Relaxed structures from a DFT study of these cases, among others:
- the reaction Ca(CH3)* + F* + CH4(g) → Ca(CH3)2* + HF(g) at a top Ca atom (originally bonded to 7 F) on CaF2(111)
- the reaction Ca(CH3)2* → Ca vacancy + Ca(CH3)2(g) at a top Ca atom (originally bonded to 7 F) on CaF2(111)
- the reaction Ca* + 2 F* → Ca vacancy + CaF2(g) at a top Ca atom (originally bonded to 7 F) on CaF2(111)
- the reaction Ca* + 2 F* + 2 CH4(g) → Ca vacancy + Ca(CH3)2(g) + 2 HF(g) at a top Ca atom (originally bonded to 7 F) on CaF2(111)
- the etch reaction CaF2(s) + 2 CH4(g) → Ca(CH3)2(g) + 2 HF(g) of bulk CaF2 (Fm-3m)
- the reaction Ca(CH3)* + F* + Al(CH3)3(g) → Ca(CH3)2* + AlF(CH3)2(g) at a top Ca atom (originally bonded to 7 F) on CaF2(111)
- the reaction Ca* + 2 F* + 2 Al(CH3)3(g) → Ca vacancy + Ca(CH3)2(g) + 2 AlF(CH3)2(g) at a top Ca atom (originally bonded to 7 F) on CaF2(111)
- a top Ca atom (originally bonded to 7 F) carrying 1 CH3 (the surface has 1 F fewer) on CaF2(111)

They can include metastable forms and reference structures, such as a clean host or a free molecule. Learned potentials proposed many of the starting structures, and made any amorphous part.

A slab (C2Ca36F70H6), relaxed in r2SCAN+rVV10 with the first 24 atoms held:
114
Lattice="13.2681 0 0 6.634 11.4905 0 0 0 27.5" pbc="T T F"
F -0.001 0 6.001
F 6.634 0 6
F 3.317 1.915 6
F 9.951 1.915 6.001
F 6.633 3.83 6
F 13.267 3.83 6.002
F 3.317 5.744 6
F 9.951 5.745 6
F 6.634 7.66 6.001
F 13.268 7.66 6.001
F 9.951 9.575 6.001
F 16.585 9.576 6.001
Ca 2.211 -0.001 6.802
Ca 8.845 0 6.802
Ca 5.528 1.914 6.802
Ca 12.162 1.915 6.802
Ca 2.211 3.83 6.802
Ca 8.845 3.83 6.802
Ca 5.528 5.745 6.802
Ca 12.162 5.745 6.802
Ca 8.845 7.66 6.802
Ca 15.479 7.66 6.802
Ca 5.528 9.575 6.802
Ca 12.162 9.575 6.802
F 11.054 0 7.592
F 1.106 1.913 7.592
F 7.74 1.917 7.591
F 4.424 3.831 7.592
F 11.056 3.83 7.59
F 7.74 5.745 7.591
F 14.375 5.743 7.591
F 4.422 7.66 7.59
F 11.058 7.659 7.593
F 7.738 9.576 7.593
F 14.371 9.575 7.592
F 11.056 11.489 7.593
F 2.212 0 9.137
F 8.839 -0.001 9.135
F 5.528 1.914 9.133
F 12.162 1.915 9.133
F 2.214 3.824 9.135
F 8.847 3.835 9.137
F 5.531 5.75 9.136
F 12.164 5.74 9.135
F 8.846 7.661 9.133
F 15.479 7.66 9.133
F 12.161 9.576 9.137
F 18.791 9.574 9.135
Ca 11.051 0 9.922
Ca 1.107 1.909 9.925
Ca 7.738 1.918 9.923
Ca 4.426 3.83 9.923
Ca 11.058 3.83 9.924
Ca 7.742 5.749 9.924
Ca 14.377 5.74 9.922
Ca 11.059 7.661 9.925
Ca 17.689 7.661 9.924
Ca 7.739 9.578 9.925
Ca 14.368 9.574 9.925
Ca 11.055 11.487 9.927
F 6.626 0.005 10.718
F 13.259 -0.001 10.708
F 3.325 1.911 10.718
F 9.949 1.916 10.708
F 6.635 3.833 10.71
F 13.274 3.819 10.717
F 3.319 5.744 10.709
F 9.957 5.755 10.718
F 6.639 7.671 10.718
F 13.272 7.652 10.708
F 9.948 9.571 10.711
F 16.572 9.575 10.717
F 11.045 0 12.252
F 1.121 1.885 12.26
F 7.742 1.922 12.254
F 4.428 3.835 12.254
F 11.057 3.83 12.251
F 7.741 5.748 12.252
F 14.379 5.735 12.252
F 4.422 7.66 12.25
F 11.077 7.683 12.266
F 7.749 9.604 12.265
F 14.34 9.573 12.26
F 11.042 11.464 12.276
Ca 6.637 0.011 13.05
Ca 13.244 -0.001 13.044
Ca 9.947 1.92 13.043
Ca 6.639 3.839 13.044
Ca 13.272 3.819 13.046
Ca 3.322 5.745 13.043
Ca 9.956 5.746 13.047
Ca 13.279 7.639 13.044
Ca 6.632 7.665 13.047
Ca 16.573 9.573 13.046
Ca 3.325 1.923 13.051
Ca 9.945 9.565 13.055
F 8.843 0.001 13.835
F 5.533 1.923 13.834
F 12.155 1.918 13.833
F 2.213 3.829 13.835
F 8.848 3.837 13.84
F 12.166 5.732 13.834
F 5.532 5.751 13.841
F 8.841 7.653 13.833
F 15.485 7.655 13.833
F 18.784 9.572 13.834
C 2.184 0.017 14.598
C 12.192 9.561 14.6
H 3.135 0.231 15.12
H 1.506 0.767 15.051
H 11.531 8.829 15.103
H 13.176 9.331 15.055
H 11.92 10.498 15.12
H 8.494 10.575 15.098

A slab (C2Ca36F70H6), relaxed in r2SCAN+rVV10 with the first 24 atoms held:
114
Lattice="13.2681 0 0 6.634 11.4905 0 0 0 27.5" pbc="T T F"
F -0.001 0 6.001
F 6.634 0 6
F 3.317 1.915 6
F 9.951 1.915 6.001
F 6.633 3.83 6
F 13.267 3.83 6.002
F 3.317 5.744 6
F 9.951 5.745 6
F 6.634 7.66 6.001
F 13.268 7.66 6.001
F 9.951 9.575 6.001
F 16.585 9.576 6.001
Ca 2.211 -0.001 6.802
Ca 8.845 0 6.802
Ca 5.528 1.914 6.802
Ca 12.162 1.915 6.802
Ca 2.211 3.83 6.802
Ca 8.845 3.83 6.802
Ca 5.528 5.745 6.802
Ca 12.162 5.745 6.802
Ca 8.845 7.66 6.802
Ca 15.479 7.66 6.802
Ca 5.528 9.575 6.802
Ca 12.162 9.575 6.802
F 11.054 0 7.592
F 1.106 1.914 7.592
F 7.74 1.916 7.591
F 4.423 3.832 7.593
F 11.055 3.831 7.589
F 7.74 5.745 7.59
F 14.375 5.743 7.59
F 4.422 7.659 7.589
F 11.058 7.659 7.594
F 7.739 9.576 7.593
F 14.371 9.575 7.592
F 11.055 11.489 7.594
F 2.211 0 9.138
F 8.839 -0.001 9.136
F 5.528 1.914 9.133
F 12.161 1.916 9.133
F 2.213 3.825 9.136
F 8.847 3.834 9.136
F 12.165 5.739 9.136
F 5.532 5.75 9.137
F 8.845 7.66 9.134
F 15.48 7.66 9.133
F 12.162 9.576 9.138
F 18.791 9.573 9.135
Ca 11.049 0 9.922
Ca 1.107 1.91 9.927
Ca 7.737 1.918 9.924
Ca 4.425 3.831 9.923
Ca 11.058 3.829 9.923
Ca 7.742 5.749 9.924
Ca 14.377 5.739 9.923
Ca 11.06 7.66 9.926
Ca 17.689 7.662 9.924
Ca 7.739 9.578 9.926
Ca 14.367 9.574 9.926
Ca 11.054 11.488 9.93
F 6.624 0.005 10.719
F 3.326 1.912 10.719
F 9.949 1.915 10.708
F 6.635 3.833 10.709
F 13.274 3.817 10.718
F 3.319 5.745 10.707
F 9.957 5.753 10.717
F 6.64 7.672 10.72
F 13.271 7.651 10.707
F 9.948 9.569 10.713
F 16.573 9.574 10.717
F 19.89 11.489 10.708
F 11.044 0 12.253
F 1.121 1.884 12.261
F 7.742 1.923 12.253
F 4.427 3.835 12.255
F 11.056 3.83 12.251
F 7.741 5.747 12.251
F 14.38 5.734 12.252
F 4.421 7.659 12.25
F 11.076 7.68 12.265
F 7.75 9.607 12.268
F 14.342 9.573 12.259
F 11.04 11.465 12.277
Ca 13.239 0 13.045
Ca 9.947 1.921 13.044
Ca 6.639 3.838 13.044
Ca 13.273 3.818 13.047
Ca 3.323 5.744 13.045
Ca 9.956 5.745 13.046
Ca 13.28 7.639 13.046
Ca 6.633 7.666 13.048
Ca 16.573 9.573 13.045
Ca 6.636 0.012 13.053
Ca 3.325 1.924 13.053
Ca 9.948 9.562 13.056
F 8.842 0.002 13.834
F 5.535 1.923 13.832
F 12.152 1.918 13.832
F 2.214 3.83 13.835
F 8.848 3.836 13.84
F 12.166 5.732 13.833
F 5.532 5.751 13.84
F 8.842 7.651 13.831
F 15.485 7.655 13.834
F 18.781 9.571 13.831
C 2.179 0.009 14.617
C 12.196 9.56 14.588
H 13.204 9.46 15.036
H 1.452 0.696 15.091
H 11.638 8.745 15.09
H 8.542 10.532 15.084
H 11.802 10.454 15.105
H 3.107 0.262 15.162
